Relaxed structures: Pm-3m RuAl(110) on R-3 Te4O9(0001)

12 cells of RuAl(110) on 2 of Te4O9(0001), with [001] along [11-20]; the film is strained by +4.0% and −4.4% in the plane and +0.2% along its normal. The learned potential PET-MAD placed the film on the substrate, for up to three pairs of terminations. DFT then relaxed up to 6 Å on each side of the interface, with the rest of the substrate held and the rest of the film rigid, and the same atoms of each slab alone.

The interface (72 Al, 144 O, 72 Ru and 64 Te atoms), relaxed in r2SCAN+rVV10:
352
Lattice="9.2981 0 0 0 16.1047 0 0 0 43.2" pbc="T T F"
O 1.53 0.21 6.513
O 8.354 1.224 6.517
O 4.066 6.623 6.515
O 6.179 8.263 6.513
O 3.705 9.277 6.517
O 8.715 14.676 6.515
Te 3.478 0.423 6.79
Te 7.193 2.804 6.794
Te 3.279 4.831 6.791
Te 8.127 8.475 6.79
Te 2.544 10.857 6.794
Te 7.928 12.883 6.791
O 8.75 3.93 6.921
O 1.523 5.611 6.917
O 8.322 6.564 6.92
O 4.101 11.983 6.921
O 6.172 13.663 6.917
O 3.673 14.617 6.92
O 5.541 0.715 7.306
O 2.498 2.897 7.301
O 5.911 4.444 7.306
O 0.892 8.767 7.306
O 7.147 10.95 7.301
O 1.262 12.497 7.306
Te 0.001 0.003 7.636
Te 4.65 8.056 7.636
Te 0.001 5.372 8.127
Te 4.65 13.424 8.127
O 3.242 0.77 8.65
O 7.891 8.823 8.65
O 7.009 2.426 8.654
O 3.695 4.863 8.65
O 2.36 10.478 8.654
O 8.344 12.916 8.65
O 0.484 1.473 8.84
O 5.684 6.903 8.838
O 3.138 7.741 8.844
O 5.133 9.525 8.84
O 1.035 14.955 8.838
O 7.788 15.794 8.844
Te 6.106 0.572 9.123
Te 2.091 2.484 9.12
Te 5.755 5.006 9.123
Te 1.457 8.624 9.123
Te 6.74 10.536 9.12
Te 1.106 13.059 9.123
O 0.901 4.12 9.258
O 7.768 5.22 9.261
O 0.635 6.774 9.262
O 5.55 12.172 9.258
O 3.119 13.273 9.261
O 5.284 14.827 9.262
O 4.01 1.288 11.407
O 6.178 2.829 11.407
O 3.759 3.936 11.407
O 8.659 9.34 11.407
O 1.529 10.881 11.407
O 8.408 11.988 11.407
Te 8.174 3.078 11.573
Te 2.545 5.54 11.573
Te 7.877 7.487 11.573
Te 3.525 11.131 11.573
Te 7.194 13.592 11.573
Te 3.228 15.539 11.573
O 1.516 0.257 11.778
O 8.317 1.185 11.778
O 4.113 6.61 11.778
O 6.165 8.309 11.778
O 3.668 9.237 11.778
O 8.762 14.663 11.778
O 0.93 3.285 12.076
O 7.029 5.605 12.076
O 1.339 7.215 12.076
O 5.579 11.337 12.076
O 2.38 13.657 12.076
O 5.988 15.267 12.076
Te 4.649 2.684 12.523
Te 0 10.736 12.523
Te 0 0 12.96
Te 4.649 8.052 12.96
O 7.959 3.522 13.406
O 2.269 5.132 13.406
O 8.368 7.451 13.406
O 3.31 11.574 13.406
O 6.918 13.184 13.406
O 3.719 15.504 13.406
O 5.63 1.499 13.704
O 3.132 2.427 13.704
O 5.185 4.126 13.704
O 0.981 9.552 13.704
O 7.782 10.479 13.704
O 0.536 12.178 13.704
Te 1.421 3.25 13.91
Te 6.753 5.197 13.91
Te 1.124 7.658 13.91
Te 6.07 11.302 13.91
Te 2.104 13.249 13.91
Te 5.773 15.711 13.91
O 0.639 1.396 14.076
O 5.539 6.801 14.076
O 3.12 7.908 14.076
O 5.288 9.449 14.076
O 0.89 14.853 14.076
O 7.769 15.96 14.076
O 8.659 3.972 16.219
O 1.529 5.513 16.219
O 8.408 6.62 16.219
O 4.01 12.024 16.219
O 6.178 13.565 16.219
O 3.759 14.672 16.219
Te 2.545 0.172 16.386
Te 7.877 2.118 16.386
Te 3.525 5.762 16.386
Te 7.194 8.224 16.386
Te 3.228 10.171 16.386
Te 8.174 13.815 16.386
O 4.113 1.242 16.591
O 6.165 2.941 16.591
O 3.668 3.869 16.591
O 8.762 9.295 16.591
O 1.516 10.994 16.591
O 8.317 11.921 16.591
O 7.029 0.236 16.889
O 1.339 1.847 16.889
O 5.579 5.969 16.889
O 2.38 8.289 16.889
O 5.988 9.899 16.889
O 0.93 14.022 16.889
Te 0 5.368 17.336
Te 4.649 13.421 17.336
Te 4.649 2.684 17.772
Te 0 10.736 17.772
O 8.368 2.083 18.219
O 3.31 6.206 18.219
O 6.918 7.816 18.219
O 3.719 10.136 18.219
O 7.959 14.258 18.219
O 2.269 15.868 18.219
O 0.981 4.184 18.517
O 7.782 5.111 18.517
O 0.536 6.81 18.517
O 5.63 12.236 18.517
O 3.132 13.164 18.517
O 5.185 14.862 18.517
Te 1.124 2.29 18.723
Te 6.07 5.934 18.723
Te 2.104 7.881 18.723
Te 5.773 10.342 18.723
Te 1.421 13.986 18.723
Te 6.753 15.933 18.723
O 5.539 1.433 18.889
O 3.12 2.539 18.889
O 5.288 4.08 18.889
O 0.89 9.485 18.889
O 7.769 10.592 18.889
O 0.639 12.133 18.889
O 3.678 6.556 20.753
O 5.945 8.057 20.964
O 1.376 0.267 21.123
O 8.449 14.838 21.07
O 8.251 1.455 21.195
Te 3.267 4.639 21.188
O 0.234 6.751 21.249
Te 8.412 8.498 21.153
Te 7.837 12.987 21.321
Te 7.597 3.358 21.364
O 3.429 9.241 21.384
Te 2.155 10.874 21.397
O 6.022 13.49 21.375
Te 3.435 0.394 21.491
O 3.569 14.531 21.531
O 0.161 3.885 21.715
O 0.659 9.432 21.716
O 3.886 11.856 21.72
O 1.021 12.639 21.928
O 4.902 4.463 21.974
Te 4.478 7.791 22.023
O 7.445 10.275 22.085
Te 9.152 0.128 22.243
O 5.368 0.593 22.201
O 2.853 2.588 22.335
O 7.432 5.238 22.267
O 2.257 5.402 22.625
Te 4.478 13.332 22.718
Te 0.298 5.569 22.762
O 8.033 7.967 22.994
O 6.87 2.86 23.067
O 8.039 12.955 23.184
O 3.01 0.268 23.322
O 2.029 10.833 23.338
O 0.752 14.986 23.379
O 7.635 15.932 23.427
O 0.418 1.455 23.576
Te 0.771 13.14 23.814
Te 7.544 9.635 23.906
Te 6.032 0.702 23.983
Te 2.242 1.994 24.05
Te 6.3 4.759 23.968
O 2.736 13.368 24.121
Te 1.737 9.08 24.249
O 5.768 9.174 24.213
O 1.427 3.673 24.572
O 5.318 15.087 24.606
O 8.089 4.397 24.742
O 6.339 6.641 25.146
O 3.404 7.322 25.331
O 1.159 6.266 25.409
O 5.983 11.57 25.358
Ru 9.019 9.564 25.974
Al 7.76 3.304 26.216
Al 4.909 7.348 26.171
Ru 9.161 1.281 26.317
Ru 5.996 1.611 26.317
Ru 2.912 13.493 26.257
Ru 9.197 13.521 26.33
Al 4.511 15.539 26.277
Ru 2.874 1.349 26.384
Al 1.349 3.435 26.382
Ru 2.841 5.575 26.389
Al 7.529 7.457 26.396
Ru 2.941 9.38 26.427
Ru 5.95 9.563 26.392
Al 4.387 11.503 26.356
Al 7.531 11.619 26.422
Ru 5.978 13.534 26.407
Al 4.236 3.416 26.496
Ru 8.974 5.425 26.519
Al 1.424 11.456 26.503
Al 1.414 15.461 26.472
Al 7.525 15.511 26.504
Al 1.171 7.564 26.605
Ru 5.975 5.114 26.707
Al 7.595 1.403 28.424
Ru 9.089 11.475 28.444
Al 4.444 13.51 28.427
Al 1.317 1.386 28.459
Al 4.42 1.423 28.481
Ru 2.807 3.449 28.514
Ru 9.095 3.433 28.471
Ru 6.002 7.436 28.472
Ru 2.886 7.472 28.497
Ru 9.055 7.514 28.524
Al 1.346 9.502 28.519
Al 4.505 9.457 28.535
Al 7.498 9.503 28.464
Ru 2.926 11.462 28.495
Ru 5.985 11.511 28.51
Al 1.393 13.479 28.456
Al 7.525 13.51 28.472
Ru 2.927 15.499 28.511
Ru 5.975 15.546 28.488
Ru 9.107 15.471 28.526
Ru 5.997 3.393 28.593
Al 1.328 5.479 28.558
Al 4.375 5.461 28.591
Al 7.574 5.466 28.642
Ru 2.882 1.419 30.598
Ru 5.998 1.435 30.595
Ru 9.085 1.405 30.587
Al 1.315 3.432 30.626
Al 4.399 3.434 30.627
Al 7.586 3.439 30.632
Ru 5.977 5.426 30.627
Ru 2.87 5.452 30.635
Ru 9.101 5.468 30.634
Al 1.349 7.481 30.605
Al 4.448 7.459 30.604
Al 7.516 7.464 30.627
Ru 2.898 9.475 30.609
Ru 5.998 9.477 30.616
Ru 9.077 9.485 30.597
Al 1.341 11.488 30.589
Al 4.452 11.492 30.614
Al 7.539 11.497 30.594
Ru 2.902 13.488 30.594
Ru 5.985 13.515 30.588
Ru 9.097 13.492 30.581
Al 1.353 15.497 30.607
Al 4.44 15.515 30.613
Al 7.537 15.505 30.604
Al 1.34 1.423 32.71
Al 4.439 1.423 32.71
Al 7.538 1.423 32.71
Ru 2.89 3.436 32.719
Ru 5.989 3.436 32.719
Ru 9.088 3.436 32.719
Al 1.34 5.449 32.71
Al 4.439 5.449 32.71
Al 7.538 5.449 32.71
Ru 2.89 7.462 32.719
Ru 5.989 7.462 32.719
Ru 9.088 7.462 32.719
Al 1.34 9.476 32.71
Al 4.439 9.476 32.71
Al 7.538 9.476 32.71
Ru 2.89 11.489 32.719
Ru 5.989 11.489 32.719
Ru 9.088 11.489 32.719
Al 1.34 13.502 32.71
Al 4.439 13.502 32.71
Al 7.538 13.502 32.71
Ru 2.89 15.515 32.719
Ru 5.989 15.515 32.719
Ru 9.088 15.515 32.719
Ru 2.89 1.421 34.789
Ru 5.989 1.421 34.789
Ru 9.088 1.421 34.789
Al 1.34 3.434 34.836
Al 4.44 3.434 34.836
Al 7.539 3.434 34.836
Ru 2.89 5.447 34.789
Ru 5.989 5.447 34.789
Ru 9.088 5.447 34.789
Al 1.34 7.461 34.836
Al 4.44 7.461 34.836
Al 7.539 7.461 34.836
Ru 2.89 9.473 34.789
Ru 5.989 9.473 34.789
Ru 9.088 9.473 34.789
Al 1.34 11.487 34.836
Al 4.44 11.487 34.836
Al 7.539 11.487 34.836
Ru 2.89 13.499 34.789
Ru 5.989 13.499 34.789
Ru 9.088 13.499 34.789
Al 1.34 15.513 34.836
Al 4.44 15.513 34.836
Al 7.539 15.513 34.836
Al 1.342 1.423 36.85
Al 4.441 1.423 36.85
Al 7.541 1.423 36.85
Al 1.342 5.449 36.85
Al 4.441 5.449 36.85
Al 7.541 5.449 36.85
Al 1.342 9.476 36.85
Al 4.441 9.476 36.85
Al 7.541 9.476 36.85
Al 1.342 13.502 36.85
Al 4.441 13.502 36.85
Al 7.541 13.502 36.85
Ru 2.891 3.436 36.912
Ru 5.99 3.436 36.912
Ru 9.089 3.436 36.912
Ru 2.891 7.462 36.912
Ru 5.99 7.462 36.912
Ru 9.089 7.462 36.912
Ru 2.891 11.488 36.912
Ru 5.99 11.488 36.912
Ru 9.089 11.488 36.912
Ru 2.891 15.514 36.912
Ru 5.99 15.514 36.912
Ru 9.089 15.514 36.912

The strained slab of Pm-3m RuAl(110) alone (72 Al and 72 Ru atoms), relaxed in r2SCAN+rVV10:
144
Lattice="9.2981 0 0 0 16.1047 0 0 0 24" pbc="T T F"
Ru 2.761 1.541 6.753
Ru 5.86 1.541 6.754
Ru 8.96 1.54 6.754
Al 1.211 3.554 6.785
Al 4.311 3.554 6.785
Al 7.41 3.554 6.785
Ru 2.761 5.566 6.754
Ru 5.86 5.567 6.753
Ru 8.96 5.567 6.754
Al 1.212 7.58 6.785
Al 4.31 7.58 6.785
Al 7.41 7.58 6.785
Ru 2.761 9.594 6.753
Ru 5.86 9.593 6.754
Ru 8.96 9.592 6.753
Al 1.21 11.606 6.785
Al 4.311 11.606 6.785
Al 7.41 11.606 6.785
Ru 2.761 13.618 6.754
Ru 5.861 13.619 6.754
Ru 8.96 13.62 6.753
Al 1.212 15.632 6.785
Al 4.31 15.632 6.785
Al 7.41 15.632 6.785
Al 1.211 1.54 8.812
Al 4.31 1.54 8.813
Al 7.41 1.54 8.813
Al 1.211 5.566 8.813
Al 4.311 5.566 8.813
Al 7.41 5.566 8.812
Al 1.211 9.592 8.812
Al 4.31 9.592 8.813
Al 7.41 9.592 8.813
Al 1.211 13.618 8.812
Al 4.311 13.618 8.813
Al 7.41 13.619 8.812
Ru 2.761 3.553 8.884
Ru 5.86 3.553 8.884
Ru 8.959 3.553 8.884
Ru 2.761 7.579 8.884
Ru 5.86 7.58 8.884
Ru 8.96 7.579 8.884
Ru 2.761 11.606 8.884
Ru 5.86 11.605 8.884
Ru 8.959 11.605 8.884
Ru 2.761 15.632 8.884
Ru 5.86 15.632 8.884
Ru 8.96 15.632 8.884
Ru 2.76 1.541 10.928
Ru 5.86 1.541 10.928
Ru 8.959 1.541 10.928
Ru 2.761 5.567 10.928
Ru 5.86 5.567 10.928
Ru 8.959 5.567 10.928
Ru 2.76 9.594 10.928
Ru 5.86 9.594 10.928
Ru 8.959 9.594 10.928
Ru 2.76 13.62 10.928
Ru 5.86 13.62 10.928
Ru 8.959 13.62 10.928
Al 1.211 3.554 10.962
Al 4.311 3.554 10.963
Al 7.41 3.554 10.962
Al 1.211 7.58 10.962
Al 4.31 7.58 10.962
Al 7.41 7.58 10.962
Al 1.211 11.607 10.962
Al 4.31 11.607 10.962
Al 7.41 11.607 10.963
Al 1.211 15.633 10.962
Al 4.31 15.633 10.963
Al 7.41 15.633 10.962
Al 1.21 1.542 13.044
Al 4.31 1.542 13.044
Al 7.409 1.542 13.044
Al 1.21 5.569 13.044
Al 4.31 5.569 13.044
Al 7.409 5.569 13.044
Al 1.21 9.595 13.044
Al 4.31 9.595 13.044
Al 7.409 9.595 13.044
Al 1.21 13.621 13.044
Al 4.31 13.621 13.044
Al 7.409 13.621 13.044
Ru 2.76 3.555 13.054
Ru 5.86 3.555 13.054
Ru 8.959 3.555 13.054
Ru 2.76 7.582 13.054
Ru 5.86 7.582 13.054
Ru 8.959 7.582 13.054
Ru 2.76 11.608 13.054
Ru 5.86 11.608 13.054
Ru 8.959 11.608 13.054
Ru 2.76 15.634 13.054
Ru 5.86 15.634 13.054
Ru 8.959 15.634 13.054
Ru 2.76 1.54 15.124
Ru 5.86 1.54 15.124
Ru 8.959 1.54 15.124
Ru 2.76 5.566 15.124
Ru 5.86 5.566 15.124
Ru 8.959 5.566 15.124
Ru 2.76 9.592 15.124
Ru 5.86 9.592 15.124
Ru 8.959 9.592 15.124
Ru 2.76 13.618 15.124
Ru 5.86 13.618 15.124
Ru 8.959 13.618 15.124
Al 1.211 3.554 15.171
Al 4.311 3.554 15.171
Al 7.41 3.554 15.171
Al 1.211 7.58 15.171
Al 4.311 7.58 15.171
Al 7.41 7.58 15.171
Al 1.211 11.606 15.171
Al 4.311 11.606 15.171
Al 7.41 11.606 15.171
Al 1.211 15.632 15.171
Al 4.311 15.632 15.171
Al 7.41 15.632 15.171
Al 1.212 1.542 17.184
Al 4.312 1.542 17.184
Al 7.411 1.542 17.184
Ru 2.761 3.555 17.246
Ru 5.861 3.555 17.246
Ru 8.96 3.555 17.246
Al 1.212 5.568 17.184
Al 4.312 5.568 17.184
Al 7.411 5.568 17.184
Ru 2.761 7.581 17.246
Ru 5.861 7.581 17.246
Ru 8.96 7.581 17.246
Al 1.212 9.595 17.184
Al 4.312 9.595 17.184
Al 7.411 9.595 17.184
Ru 2.761 11.607 17.246
Ru 5.861 11.607 17.246
Ru 8.96 11.607 17.246
Al 1.212 13.621 17.184
Al 4.312 13.621 17.184
Al 7.411 13.621 17.184
Ru 2.761 15.634 17.246
Ru 5.861 15.634 17.246
Ru 8.96 15.634 17.246
